Relaxed structures from a DFT study of an O vacancy in amorphous In-Ga-Zn oxide (In:Ga:Zn = 2:1:2)

They can include metastable forms and reference structures, such as a clean host or a free molecule. Learned potentials proposed many of the starting structures, and made any amorphous part.

A periodic cell (Ga14In28O90Zn28, charge +2), relaxed in r2SCAN:
160
Lattice="12.7405 0 0 0 12.7405 0 0 0 12.7405" pbc="T T T"
O 5.974 7.217 0.03
Ga 8.089 11.527 0.198
Ga 3.357 1.411 0.353
O 2.278 12.586 0.505
In 1.64 4.707 0.695
O 11.887 12.055 0.688
O 12.605 3.571 0.809
In 11.044 5.345 0.777
Zn 4.232 7.61 0.822
O 1.378 9.538 0.777
Ga 8.296 2.624 1.07
O 3.067 3.12 1.144
O 0.302 6.395 1.104
O 9.727 7.189 1.066
O 7.865 0.398 1.223
O 10.058 1.979 1.288
In 7.687 6.454 1.254
O 9.413 10.845 1.336
In 4.849 4.268 1.436
O 3.38 5.923 1.376
O 8.892 4.519 1.547
O 6.549 2.68 1.895
In 5.949 0.513 1.974
O 7.52 8.461 2.12
In 12.645 10.698 2.056
In 9.895 0.126 2.21
In 9.55 8.951 2.241
O 3.946 0.943 2.319
O 4.294 8.694 2.406
O 6.339 5.416 2.459
O 11.682 8.891 2.563
Zn 2.472 9.217 2.567
Zn 2.48 12.527 2.843
In 12.565 3.174 2.869
O 11.294 4.891 2.887
Zn 12.725 7.115 2.856
O 1.097 1.373 3.108
O 1.615 4.342 3.114
In 6.037 9.355 3.231
Ga 9.581 4.379 3.295
O 1.629 10.853 3.252
In 2.832 2.539 3.446
In 2.913 5.983 3.44
O 5.865 11.46 3.373
O 11.341 11.812 3.413
Ga 6.646 3.834 3.452
O 1.757 7.684 3.531
O 4.595 3.7 3.591
O 8.368 3.092 3.837
O 8.777 0.013 4.033
O 11.299 2.152 4.154
Zn 12.391 0.515 4.254
O 9.543 9.267 4.38
Zn 9.825 11.261 4.624
O 9.407 5.655 4.689
O 12.287 7.113 4.737
Zn 11.482 8.966 4.653
O 3.128 12.574 4.851
O 6.486 8.209 5.022
O 6.022 1.492 5.106
O 6.532 4.433 5.242
In 5.132 12.324 5.161
In 8.167 1.467 5.33
O 3.726 6.005 5.274
Ga 11.044 6.059 5.521
Zn 1.25 7.993 5.514
In 1.865 11.029 5.485
O 2.824 2.583 5.659
O 2.887 9.231 5.744
O 0.091 9.748 5.745
In 4.844 3.119 5.758
In 8.524 8.035 5.831
Zn 11.148 2.79 5.935
In 5.709 6.293 5.874
O 0.351 12.565 5.883
Zn 8.339 4.607 6.024
O 11.717 4.637 6.397
O 9.236 2.913 6.503
O 10.099 11.41 6.497
O 10.373 7.444 6.587
Zn 6.009 9.321 6.662
O 5.243 11.015 6.758
In 1.689 1.224 6.853
Zn 2.835 5.345 6.854
O 7.68 6.312 6.909
O 7.613 0.162 7.062
O 7.883 9.54 7.201
In 12.017 11.107 7.203
O 12.508 2.289 7.254
O 4.728 4.613 7.274
O 1.938 7.147 7.384
O 4.999 7.712 7.357
Ga 3.205 8.471 7.353
Ga 8.521 11.298 7.389
O 2.176 11.834 7.591
Ga 0 4.161 7.882
O 6.9 2.799 8.056
O 4.676 0.719 8.174
O 1.784 4.509 8.175
Ga 6.474 0.989 8.311
Zn 8.864 2.902 8.439
In 11.184 7.686 8.449
In 4.043 11.411 8.44
O 12.052 9.48 8.565
Ga 5.703 4.054 8.71
Zn 8.258 6.173 8.797
O 12.275 6.004 8.895
O 3.456 9.443 8.871
O 12.147 12.237 8.915
O 1.755 1.437 9
Ga 5.286 7.261 9.139
In 11.741 1.467 9.192
O 8.704 11.157 9.195
O 9.658 1.403 9.345
Zn 1.322 12.268 9.346
O 6.346 5.688 9.439
O 9.132 4.542 9.468
In 1.614 6.217 9.499
O 9.335 7.676 9.487
O 12.263 3.485 9.585
Zn 8.147 9.328 9.554
Zn 3.599 1.421 9.705
O 3.729 6.696 9.933
O 6.296 8.594 9.868
O 4.859 3.041 9.959
Ga 8.744 0.015 10.114
O 6.926 0.53 10.081
Zn 12.734 9.823 10.265
Zn 11.399 5.021 10.403
Zn 3.133 8.496 10.532
O 3.924 11.885 10.543
Zn 1.126 2.779 10.629
O 1.227 8.046 10.661
O 1.107 11.227 10.969
Zn 3.579 4.021 11.13
O 12.454 1.448 11.302
Ga 8.806 4.288 11.288
O 1.8 4.771 11.252
Zn 5.601 12.417 11.305
O 2.815 2.095 11.412
Zn 6.229 5.827 11.435
Zn 6.009 2.54 11.569
O 11.411 6.541 11.683
In 9.687 7.763 11.659
O 8.333 9.349 11.683
O 11.4 9.3 11.742
O 9.327 12.225 11.746
O 8.183 5.956 11.833
O 10.506 4.018 11.903
In 6.242 9.121 11.92
O 7.853 2.892 11.995
O 4.022 9.132 12.14
O 5.225 4.358 12.16
In 2.771 10.831 12.187
Zn 0.518 0.006 12.256
Zn 10.714 10.987 12.299
In 0.199 7.994 12.497
O 5.184 1.093 12.64
Zn 11.323 2.333 12.573
O 6.341 11.113 12.591

A periodic cell (Ga14In28O90Zn28, charge +2), relaxed in HSE06:
160
Lattice="12.7405 0 0 0 12.7405 0 0 0 12.7405" pbc="T T T"
O 5.96 7.222 0.03
Ga 8.09 11.31 0.125
Ga 3.38 1.406 0.349
O 2.309 12.574 0.485
In 1.638 4.703 0.701
O 11.935 12.031 0.662
O 12.605 3.577 0.835
In 11.056 5.366 0.788
Zn 4.218 7.612 0.831
O 1.359 9.529 0.77
Ga 8.331 2.762 1.069
O 3.071 3.119 1.138
O 0.314 6.403 1.105
O 9.716 7.199 1.071
O 7.822 0.125 1.215
O 9.983 1.927 1.264
In 7.675 6.478 1.254
O 9.467 10.747 1.294
In 4.83 4.27 1.449
O 3.374 5.916 1.401
O 8.92 4.558 1.581
In 5.968 0.473 1.927
O 6.632 2.619 1.903
In 12.616 10.698 2.059
In 9.757 0.071 2.174
O 7.522 8.43 2.179
O 3.976 0.93 2.287
In 9.551 8.923 2.281
O 6.357 5.368 2.417
O 4.281 8.707 2.403
O 11.679 8.895 2.593
Zn 2.449 9.223 2.562
Zn 2.483 12.523 2.81
In 12.597 3.203 2.89
O 11.312 4.914 2.88
Zn 12.708 7.129 2.867
O 1.111 1.386 3.09
O 1.647 4.33 3.131
In 6.021 9.346 3.234
O 1.596 10.861 3.234
Ga 9.612 4.405 3.329
In 2.851 2.51 3.442
Ga 6.657 3.809 3.444
In 2.88 5.999 3.447
O 5.862 11.43 3.386
O 11.289 11.852 3.364
O 1.743 7.687 3.542
O 4.637 3.625 3.566
O 8.385 3.138 3.883
O 8.757 0.037 4.057
Zn 12.369 0.532 4.212
O 11.342 2.216 4.175
O 9.54 9.272 4.402
Zn 9.828 11.29 4.628
O 9.436 5.667 4.716
Zn 11.479 8.974 4.672
O 12.278 7.126 4.766
O 3.148 12.545 4.79
O 6.485 8.209 5.024
In 5.133 12.321 5.139
O 6.02 1.488 5.172
O 6.516 4.449 5.225
O 3.754 5.95 5.242
In 8.155 1.478 5.352
Zn 1.237 8.024 5.525
In 1.858 11.06 5.463
O 2.839 2.544 5.647
Ga 11.048 6.082 5.573
In 4.839 3.128 5.743
O 2.866 9.262 5.743
O 0.087 9.787 5.745
In 8.521 8.051 5.849
In 5.716 6.303 5.857
O 0.349 12.594 5.856
Zn 11.142 2.814 5.959
Zn 8.327 4.605 6.003
O 11.716 4.658 6.435
O 9.228 2.913 6.519
O 10.105 11.396 6.501
O 10.356 7.455 6.63
Zn 6.005 9.334 6.654
O 5.239 11.03 6.745
In 1.658 1.244 6.856
Zn 2.855 5.37 6.865
O 7.674 6.322 6.905
O 7.64 0.171 7.084
O 7.876 9.553 7.196
In 12.02 11.129 7.196
O 12.502 2.304 7.279
O 4.731 4.597 7.27
O 4.989 7.709 7.335
Ga 3.205 8.488 7.335
O 1.952 7.156 7.364
Ga 8.53 11.303 7.395
O 2.186 11.873 7.563
Ga 0.001 4.167 7.902
O 6.91 2.801 8.085
O 4.698 0.717 8.194
O 1.776 4.538 8.179
Ga 6.489 0.99 8.318
In 4.038 11.431 8.417
Zn 8.869 2.897 8.46
In 11.179 7.709 8.478
O 12.042 9.499 8.557
Ga 5.701 4.047 8.709
Zn 8.257 6.183 8.796
O 3.461 9.464 8.842
O 12.275 6.038 8.921
O 12.166 12.271 8.883
O 1.765 1.455 8.994
Ga 5.279 7.239 9.107
In 11.741 1.48 9.216
O 8.694 11.156 9.195
Zn 1.332 12.283 9.328
O 9.67 1.402 9.376
O 6.336 5.682 9.442
O 9.139 4.559 9.472
In 1.612 6.216 9.504
O 9.336 7.69 9.517
O 12.264 3.499 9.599
Zn 8.142 9.332 9.554
Zn 3.608 1.437 9.696
O 6.296 8.565 9.839
O 3.716 6.706 9.897
O 4.867 3.053 9.97
Ga 8.749 0.007 10.131
O 6.941 0.533 10.084
Zn 0.002 9.813 10.258
Zn 11.414 5.036 10.426
Zn 3.114 8.503 10.487
O 3.921 11.87 10.521
Zn 1.13 2.778 10.637
O 1.216 8.034 10.656
O 1.12 11.225 10.943
Zn 3.582 4.002 11.156
O 12.453 1.46 11.315
Ga 8.823 4.326 11.283
O 1.807 4.775 11.271
Zn 5.605 12.401 11.285
O 2.821 2.09 11.416
Zn 6.227 5.813 11.446
Zn 6.024 2.539 11.577
O 11.397 6.551 11.71
In 9.687 7.79 11.683
O 11.406 9.283 11.726
O 8.29 9.351 11.723
O 9.315 12.152 11.736
O 8.178 5.975 11.849
O 10.506 4.035 11.933
In 6.173 9.086 11.86
O 7.855 2.955 12.003
O 3.973 9.113 12.116
Zn 0.544 0.007 12.244
O 5.222 4.354 12.186
In 2.77 10.831 12.163
Zn 10.751 10.987 12.301
In 0.206 7.994 12.494
O 6.301 11.04 12.514
O 5.195 1.085 12.619
Zn 11.314 2.336 12.603

A periodic cell (Ga14In28O90Zn28, charge +2), relaxed in r2SCAN:
160
Lattice="12.7405 0 0 0 12.7405 0 0 0 12.7405" pbc="T T T"
Ga 3.289 1.448 0.021
O 5.996 7.241 0.128
Ga 8.116 11.56 0.237
O 2.396 12.589 0.535
O 0.007 3.434 0.648
O 1.251 9.591 0.636
In 1.685 4.729 0.733
In 11.078 5.399 0.712
O 12.011 12.092 0.787
O 0.294 6.417 1.026
Zn 4.255 7.623 0.999
Ga 8.246 2.544 1.069
O 3.155 2.97 1.089
O 9.771 7.186 1.062
O 7.852 0.465 1.266
O 10.064 1.977 1.321
In 4.907 4.25 1.346
In 7.716 6.46 1.271
O 3.425 5.876 1.396
O 9.44 10.908 1.409
O 8.825 4.475 1.521
O 6.481 2.686 1.899
In 5.905 0.487 1.972
O 7.608 8.497 2.095
In 0.048 10.633 2.095
In 9.627 8.958 2.242
In 9.961 0.152 2.303
O 6.344 5.437 2.442
O 4.447 8.704 2.567
O 11.743 8.876 2.58
Zn 2.433 12.492 2.556
In 12.575 3.028 2.721
O 11.318 4.73 2.727
Zn 0.125 7.156 2.79
O 4.079 0.729 2.908
O 1.605 4.256 2.965
O 1.135 1.253 3.108
Ga 9.612 4.287 3.216
In 2.876 2.48 3.337
In 6.217 9.41 3.285
O 1.803 10.834 3.329
Ga 6.694 3.877 3.413
O 4.528 3.824 3.515
In 3.015 5.755 3.488
Zn 2.872 9.141 3.478
O 5.939 11.473 3.488
O 11.407 11.74 3.456
O 1.866 7.498 3.615
O 8.37 3.031 3.803
O 8.845 0.024 4.096
O 11.381 2.082 4.144
Zn 12.43 0.431 4.309
O 9.566 9.258 4.386
O 9.483 5.545 4.621
Zn 9.848 11.229 4.647
O 12.304 7.038 4.658
Zn 11.492 8.888 4.661
O 6.593 8.23 5.031
In 5.017 12.418 5.143
O 5.99 1.551 5.237
O 6.564 4.453 5.201
O 3.801 5.985 5.31
In 8.127 1.46 5.368
O 2.773 2.787 5.5
Ga 11.057 6.026 5.487
O 3.024 12.704 5.52
Zn 1.231 7.833 5.556
O 2.924 9.203 5.606
In 1.826 11.015 5.553
In 4.803 3.239 5.671
O 0.11 9.656 5.754
Zn 11.145 2.789 5.901
In 5.793 6.321 5.893
In 8.556 8.098 5.916
Zn 8.39 4.596 5.994
O 0.322 12.49 6.011
O 11.725 4.618 6.39
O 9.244 2.896 6.517
O 10.442 7.468 6.536
O 10.077 11.343 6.529
In 1.707 1.343 6.582
Zn 5.942 9.324 6.63
O 5.207 11.034 6.758
Zn 2.937 5.512 6.936
O 7.794 6.283 6.89
O 7.64 0.177 7.13
O 12.542 2.293 7.224
In 11.975 10.98 7.211
O 4.767 4.593 7.278
O 5.071 7.688 7.286
O 7.831 9.558 7.281
O 1.914 7.32 7.434
Ga 8.509 11.3 7.448
Ga 2.902 8.888 7.471
O 2.199 10.744 7.793
Ga 0.024 4.155 7.872
O 1.8 4.602 8.142
O 6.963 2.794 8.241
O 4.726 0.629 8.36
Ga 6.509 0.985 8.394
Zn 8.946 2.887 8.484
In 11.131 7.653 8.47
O 1.87 1.027 8.613
O 12.006 9.429 8.62
In 4.167 11.317 8.569
Ga 5.743 4.093 8.724
Zn 8.214 6.175 8.825
O 12.221 5.961 8.851
O 3.9 9.123 9.028
O 12.166 12.083 8.983
Ga 5.178 7.443 9.087
In 11.904 1.393 9.169
Zn 1.426 12 9.189
O 9.784 1.372 9.34
O 8.761 11.157 9.252
O 6.341 5.74 9.411
Zn 3.47 1.65 9.503
O 9.194 4.56 9.522
In 1.524 6.257 9.474
O 9.293 7.697 9.491
O 12.325 3.461 9.588
Zn 8.098 9.351 9.599
O 4.717 3.164 9.943
O 3.76 6.502 9.969
O 6.385 8.447 10.054
Ga 8.822 0.033 10.155
O 6.987 0.507 10.158
Zn 11.252 4.982 10.302
Zn 12.308 10.294 10.26
O 1.318 7.956 10.666
Zn 3.188 8.324 10.709
O 4.022 11.598 10.661
Zn 3.709 4.631 10.885
Zn 0.944 2.993 11.009
O 1.108 11.275 10.964
O 2.53 1.887 11.189
O 12.388 1.417 11.298
Ga 8.775 4.301 11.348
O 1.825 4.802 11.308
Zn 5.619 12.407 11.331
Zn 6.278 6.026 11.374
Zn 5.937 2.628 11.518
O 11.374 6.583 11.585
In 9.646 7.813 11.659
O 11.313 9.389 11.733
O 8.211 5.997 11.845
O 8.32 9.435 11.773
O 9.373 12.282 11.817
O 10.503 4.024 11.92
O 7.811 2.883 11.991
In 6.234 9.163 12.049
O 5.28 4.478 12.084
Zn 0.553 0.011 12.22
In 2.713 10.721 12.212
O 4.028 9.052 12.281
In 0.158 8.045 12.377
Zn 11.238 2.291 12.549
Zn 10.75 11.063 12.481
O 5.127 1.133 12.613
O 6.34 11.175 12.738

A periodic cell (Ga14In28O90Zn28, charge +2), relaxed in HSE06:
160
Lattice="12.7405 0 0 0 12.7405 0 0 0 12.7405" pbc="T T T"
Ga 3.287 1.45 0.023
O 6.004 7.258 0.126
Ga 8.09 11.567 0.251
O 2.397 12.583 0.518
O 1.242 9.586 0.625
O 0.049 3.405 0.656
In 1.687 4.738 0.738
In 11.07 5.433 0.715
O 12.014 12.05 0.761
O 0.293 6.424 1.022
Zn 4.262 7.64 1.004
Ga 8.243 2.574 1.072
O 3.161 2.98 1.083
O 9.756 7.194 1.07
O 7.818 0.436 1.288
O 10.029 1.948 1.317
In 7.71 6.475 1.275
In 4.895 4.26 1.353
O 3.422 5.884 1.413
O 9.414 10.894 1.412
O 8.808 4.472 1.54
O 6.488 2.687 1.899
In 5.892 0.515 1.992
O 7.611 8.482 2.144
In 0.038 10.629 2.08
In 9.905 0.142 2.308
In 9.617 8.957 2.257
O 6.344 5.434 2.423
Zn 2.424 12.497 2.54
O 4.449 8.726 2.572
O 11.731 8.889 2.584
In 12.604 3.046 2.725
O 11.317 4.715 2.683
Zn 0.132 7.18 2.786
O 4.065 0.744 2.866
O 1.621 4.263 2.966
O 1.145 1.27 3.099
Ga 9.629 4.264 3.213
In 2.884 2.482 3.328
In 6.212 9.414 3.298
O 1.781 10.839 3.312
Ga 6.702 3.888 3.401
O 11.385 11.77 3.428
O 4.537 3.812 3.506
In 3.011 5.76 3.493
Zn 2.868 9.148 3.481
O 5.92 11.469 3.517
O 1.871 7.496 3.621
O 8.364 3.038 3.817
O 8.842 0.039 4.115
O 11.411 2.132 4.152
Zn 12.419 0.452 4.282
O 9.569 9.264 4.394
O 9.525 5.509 4.62
O 12.303 7.041 4.659
Zn 11.489 8.883 4.668
Zn 9.857 11.243 4.654
O 6.601 8.231 5.033
O 6.561 4.458 5.186
In 5.032 12.4 5.187
O 5.981 1.541 5.259
O 3.825 5.959 5.298
In 8.112 1.464 5.379
O 2.788 2.755 5.482
Ga 11.071 6.024 5.501
In 1.813 11.027 5.531
O 3.039 12.683 5.513
Zn 1.225 7.846 5.553
O 2.899 9.222 5.61
In 4.801 3.244 5.652
O 0.099 9.682 5.753
Zn 11.155 2.8 5.923
In 5.812 6.321 5.874
In 8.558 8.106 5.92
Zn 8.395 4.588 5.967
O 0.33 12.506 5.985
O 11.74 4.627 6.416
O 9.24 2.884 6.52
O 10.44 7.465 6.533
O 10.086 11.348 6.533
In 1.719 1.332 6.571
Zn 5.948 9.306 6.655
O 5.208 11.017 6.778
O 7.812 6.279 6.872
Zn 2.971 5.548 6.958
O 7.641 0.17 7.133
O 12.555 2.294 7.244
In 11.979 11.005 7.207
O 4.772 4.565 7.27
O 5.11 7.65 7.282
O 7.845 9.563 7.269
O 1.909 7.336 7.427
Ga 2.844 8.927 7.478
Ga 8.52 11.3 7.451
O 2.191 10.761 7.794
Ga 0.042 4.148 7.884
O 1.801 4.635 8.146
O 6.962 2.781 8.257
O 4.742 0.608 8.377
Ga 6.516 0.973 8.402
Zn 8.939 2.876 8.492
In 11.133 7.663 8.458
O 1.912 1.03 8.584
O 11.987 9.443 8.601
In 4.162 11.313 8.569
Ga 5.745 4.084 8.721
Zn 8.218 6.16 8.815
O 12.218 5.985 8.87
O 3.895 9.115 8.993
O 12.177 12.111 8.961
Ga 5.178 7.424 9.075
In 11.885 1.406 9.182
O 8.76 11.151 9.249
Zn 1.423 12.031 9.19
O 9.779 1.36 9.351
O 6.345 5.727 9.414
Zn 3.485 1.657 9.502
O 9.198 4.55 9.539
In 1.514 6.26 9.48
O 9.308 7.679 9.484
O 12.33 3.467 9.595
Zn 8.112 9.337 9.606
O 4.725 3.172 9.949
O 3.76 6.5 9.955
O 6.369 8.45 10.032
Ga 8.815 0.018 10.161
O 6.99 0.488 10.158
Zn 12.329 10.268 10.25
Zn 11.249 4.985 10.304
O 1.321 7.948 10.666
Zn 3.196 8.323 10.683
O 4.016 11.576 10.652
Zn 3.707 4.633 10.884
O 1.112 11.267 10.95
Zn 0.946 2.991 11.033
O 2.537 1.889 11.189
O 12.377 1.419 11.299
O 1.827 4.809 11.325
Zn 5.604 12.401 11.331
Ga 8.786 4.304 11.362
Zn 6.284 6.016 11.384
Zn 5.93 2.638 11.539
O 11.368 6.587 11.603
In 9.649 7.801 11.655
O 11.32 9.378 11.722
O 8.316 9.384 11.752
O 9.345 12.256 11.822
O 10.509 4.041 11.949
O 8.212 5.992 11.861
O 7.81 2.896 11.999
In 6.226 9.153 12.013
O 5.27 4.485 12.1
In 2.704 10.719 12.205
Zn 0.542 12.739 12.207
O 4.016 9.055 12.265
In 0.162 8.045 12.369
Zn 10.721 11.038 12.484
O 5.122 1.13 12.612
Zn 11.247 2.306 12.574
O 6.344 11.14 12.697

A periodic cell (Ga14In28O90Zn28, charge +2), relaxed in r2SCAN:
160
Lattice="12.7405 0 0 0 12.7405 0 0 0 12.7405" pbc="T T T"
Ga 3.269 1.394 0.003
Ga 8.133 11.275 0.038
O 5.949 7.241 0.121
O 2.48 12.501 0.607
O 12.225 11.951 0.651
O 12.678 3.35 0.775
In 1.654 4.626 0.799
In 11.011 5.32 0.789
O 1.171 9.32 0.847
Zn 4.204 7.568 0.968
O 7.808 0.12 1.141
Ga 8.264 2.71 1.089
O 3.152 2.893 1.084
O 0.241 6.289 1.125
O 9.767 7.176 1.076
O 9.939 1.893 1.333
In 4.916 4.229 1.323
In 7.699 6.454 1.283
O 9.533 10.775 1.289
O 3.396 5.833 1.379
O 8.911 4.518 1.53
In 5.892 0.4 1.764
O 6.518 2.587 1.85
O 7.602 8.437 2.115
In 12.692 10.572 2.148
In 9.696 0.014 2.212
In 9.62 8.917 2.284
O 6.409 5.32 2.433
O 4.369 8.616 2.548
Zn 2.373 12.546 2.594
O 11.711 8.812 2.698
O 4.108 0.694 2.928
In 12.578 3.049 2.852
O 11.292 4.734 2.856
Zn 0.082 7.102 2.872
O 1.636 4.228 3.032
O 5.881 11.349 3.172
O 1.196 1.292 3.278
Ga 9.563 4.342 3.298
In 6.157 9.289 3.266
O 1.777 10.842 3.301
In 2.96 2.507 3.394
O 4.539 3.854 3.429
O 11.325 11.764 3.361
Ga 6.551 3.728 3.498
In 3.061 5.776 3.477
Zn 2.837 9.112 3.513
O 1.834 7.469 3.65
O 8.349 3.048 3.785
O 8.782 12.639 4.088
O 11.36 2.084 4.221
Zn 12.326 0.404 4.27
O 9.525 9.234 4.424
O 9.399 5.601 4.683
Zn 9.898 11.188 4.676
O 6.13 1.532 4.839
O 12.298 7 4.759
Zn 11.447 8.833 4.782
In 5.069 12.421 4.756
O 6.503 8.168 5.028
In 8.226 1.444 5.285
O 6.471 4.332 5.287
O 3.647 5.996 5.377
Ga 10.997 6.028 5.545
In 1.779 11.013 5.495
O 2.894 2.868 5.62
Zn 1.278 7.773 5.593
O 2.963 9.256 5.58
O 3.147 12.669 5.65
O 0.064 9.712 5.777
In 8.456 8.043 5.894
O 0.333 12.527 5.941
Zn 11.136 2.786 5.965
Zn 8.297 4.582 6.032
In 5.649 6.213 5.998
In 5.02 2.808 6.072
In 1.632 1.393 6.503
O 9.236 2.905 6.508
O 11.629 4.617 6.472
O 5.367 11.171 6.453
Zn 2.871 4.774 6.614
O 10.37 7.487 6.564
Zn 5.869 9.365 6.594
O 10.127 11.361 6.558
O 7.704 6.261 6.928
O 7.768 0.267 7.082
O 7.797 9.575 7.241
O 12.572 2.309 7.274
O 4.744 4.505 7.322
O 5.052 7.736 7.286
In 12.028 11.027 7.292
Ga 8.504 11.322 7.395
O 1.741 7.593 7.477
Ga 2.922 9.009 7.499
O 5 1.296 7.59
O 2.22 10.79 7.708
In 3.986 12.113 7.72
Ga 12.695 4.193 7.932
O 1.731 4.629 8.077
Ga 6.676 1.151 8.308
O 7.066 2.989 8.288
O 2.293 0.829 8.36
Zn 9.028 2.987 8.488
In 11.09 7.684 8.479
O 11.921 9.483 8.698
Ga 5.69 4.098 8.82
O 12.221 6.006 8.883
Zn 8.141 6.2 8.856
O 12.417 12.199 8.957
Ga 5.045 7.501 9.097
O 3.836 9.045 9.105
In 11.837 1.396 9.212
In 1.57 6.425 9.221
O 8.634 11.173 9.214
O 9.755 1.384 9.303
Zn 1.622 11.962 9.271
O 6.26 5.755 9.447
Zn 8.025 9.334 9.44
O 9.245 4.641 9.535
O 9.255 7.72 9.52
O 12.283 3.46 9.617
Zn 3.545 1.529 9.653
O 4.186 12.351 9.81
O 4.66 3.102 10.004
O 3.643 6.484 10.009
O 6.392 8.387 10.023
Ga 8.801 0.037 10.128
O 7.007 0.654 10.066
Zn 12.736 9.838 10.343
Zn 11.287 5.003 10.363
O 1.161 8.023 10.665
Zn 3.043 8.395 10.709
Zn 3.651 4.66 10.921
O 1.324 11.123 11.009
Zn 0.878 2.975 11.075
Zn 5.584 12.359 11.062
O 2.302 1.618 11.224
O 12.304 1.405 11.322
Ga 8.795 4.332 11.335
O 1.795 4.68 11.419
Zn 6.264 6.015 11.384
Zn 5.961 2.589 11.521
O 11.319 6.512 11.652
In 9.637 7.839 11.682
O 9.412 12.19 11.733
O 11.369 9.29 11.76
O 8.195 6.012 11.864
O 8.275 9.449 11.855
O 7.804 2.943 12.006
O 10.492 3.969 11.951
In 6.161 9.12 11.959
Zn 0.652 0.015 12.061
O 5.263 4.462 12.07
O 3.945 9.065 12.282
Zn 10.861 11.048 12.377
O 6.27 11.15 12.406
O 5.087 1.063 12.508
In 0.086 7.854 12.471
Zn 11.187 2.228 12.63
In 2.529 10.535 12.63

A periodic cell (Ga14In28O90Zn28, charge +2), relaxed in HSE06:
160
Lattice="12.7405 0 0 0 12.7405 0 0 0 12.7405" pbc="T T T"
Ga 3.273 1.379 0.02
Ga 8.116 11.228 0.03
O 5.946 7.257 0.117
O 12.258 11.915 0.628
O 2.509 12.474 0.615
O 12.727 3.297 0.783
In 1.654 4.627 0.819
In 10.99 5.362 0.793
O 1.151 9.307 0.841
Zn 4.206 7.578 0.978
Ga 8.264 2.76 1.091
O 3.166 2.882 1.094
O 0.232 6.292 1.115
O 9.755 7.189 1.077
O 7.766 0.014 1.169
O 9.889 1.862 1.318
In 4.9 4.234 1.331
In 7.69 6.473 1.282
O 9.539 10.753 1.288
O 3.394 5.836 1.404
O 8.907 4.537 1.546
In 5.89 0.413 1.783
O 6.537 2.579 1.853
In 12.685 10.574 2.146
O 7.611 8.417 2.163
In 9.643 12.735 2.204
In 9.618 8.915 2.295
O 6.409 5.312 2.404
O 4.373 8.626 2.558
Zn 2.385 12.544 2.595
O 11.706 8.826 2.704
In 12.607 3.057 2.85
O 11.299 4.715 2.811
O 4.123 0.692 2.934
Zn 0.091 7.127 2.864
O 1.654 4.229 3.034
O 5.872 11.335 3.203
O 1.219 1.302 3.271
Ga 9.584 4.334 3.298
In 6.157 9.287 3.273
O 1.762 10.844 3.297
O 11.317 11.789 3.332
In 2.975 2.503 3.39
O 4.552 3.838 3.422
Ga 6.557 3.742 3.486
In 3.058 5.776 3.486
Zn 2.838 9.114 3.521
O 1.84 7.463 3.657
O 8.35 3.067 3.798
O 8.798 12.663 4.098
Zn 12.326 0.422 4.244
O 11.403 2.127 4.23
O 9.528 9.243 4.427
O 9.439 5.579 4.684
Zn 9.911 11.205 4.671
O 12.293 7.005 4.758
Zn 11.444 8.833 4.788
In 5.075 12.409 4.773
O 6.134 1.512 4.855
O 6.517 8.174 5.028
In 8.221 1.451 5.288
O 6.47 4.331 5.278
O 3.677 5.969 5.366
In 1.771 11.034 5.484
O 2.904 2.851 5.617
Ga 11.008 6.035 5.566
Zn 1.262 7.8 5.583
O 2.94 9.279 5.583
O 3.151 12.666 5.644
O 0.054 9.746 5.771
In 8.456 8.055 5.895
O 0.339 12.548 5.921
Zn 11.148 2.799 5.981
Zn 8.305 4.575 6.006
In 5.665 6.2 5.998
In 5.027 2.796 6.062
In 1.633 1.392 6.505
O 9.239 2.894 6.51
O 11.632 4.631 6.499
O 5.345 11.163 6.466
Zn 2.893 4.745 6.61
O 10.365 7.495 6.566
Zn 5.871 9.36 6.599
O 10.136 11.359 6.555
O 7.723 6.258 6.912
O 7.776 0.262 7.078
O 7.806 9.582 7.234
O 12.588 2.32 7.292
O 4.761 4.477 7.316
O 5.092 7.709 7.28
In 12.03 11.044 7.29
Ga 8.52 11.326 7.395
O 1.715 7.632 7.465
Ga 2.881 9.05 7.494
O 5.018 1.294 7.574
O 2.214 10.82 7.698
In 3.984 12.135 7.713
Ga 12.703 4.197 7.947
O 1.724 4.675 8.063
O 2.309 0.844 8.348
Ga 6.682 1.141 8.302
O 7.068 2.976 8.307
Zn 9.025 2.97 8.498
In 11.081 7.702 8.476
O 11.915 9.494 8.685
Ga 5.689 4.08 8.823
Zn 8.138 6.183 8.849
O 12.216 6.037 8.891
O 12.427 12.23 8.929
Ga 5.032 7.488 9.079
O 3.821 9.026 9.073
In 11.835 1.411 9.225
In 1.56 6.465 9.181
O 8.642 11.16 9.207
O 9.764 1.367 9.31
Zn 1.623 11.98 9.264
Zn 8.014 9.317 9.401
O 9.248 4.633 9.55
O 6.255 5.737 9.451
O 9.256 7.714 9.518
O 12.291 3.471 9.629
Zn 3.537 1.524 9.677
O 4.189 12.356 9.793
O 7.019 0.632 10.047
O 4.655 3.105 10.012
O 3.624 6.483 9.988
O 6.372 8.386 10.001
Ga 8.805 0.017 10.128
Zn 12.732 9.828 10.337
Zn 11.288 5.013 10.365
O 1.159 8.017 10.661
Zn 3.044 8.391 10.694
Zn 3.638 4.667 10.918
O 1.328 11.117 10.996
Zn 5.588 12.367 11.049
Zn 0.867 2.966 11.126
O 12.282 1.403 11.324
O 2.288 1.587 11.252
Ga 8.805 4.345 11.346
Zn 6.264 6.005 11.393
Zn 5.947 2.608 11.55
O 1.803 4.653 11.467
O 11.302 6.522 11.659
In 9.632 7.846 11.679
O 11.367 9.28 11.748
O 9.387 12.156 11.733
O 8.192 6.017 11.876
In 6.137 9.11 11.922
O 8.255 9.411 11.882
Zn 0.661 0.021 12.047
O 7.798 2.973 12.014
O 10.496 3.991 11.984
O 5.242 4.471 12.086
O 3.919 9.07 12.274
O 6.266 11.116 12.348
Zn 10.854 11.04 12.388
O 5.09 1.062 12.518
In 0.081 7.85 12.455
In 2.495 10.523 12.63
Zn 11.185 2.242 12.657
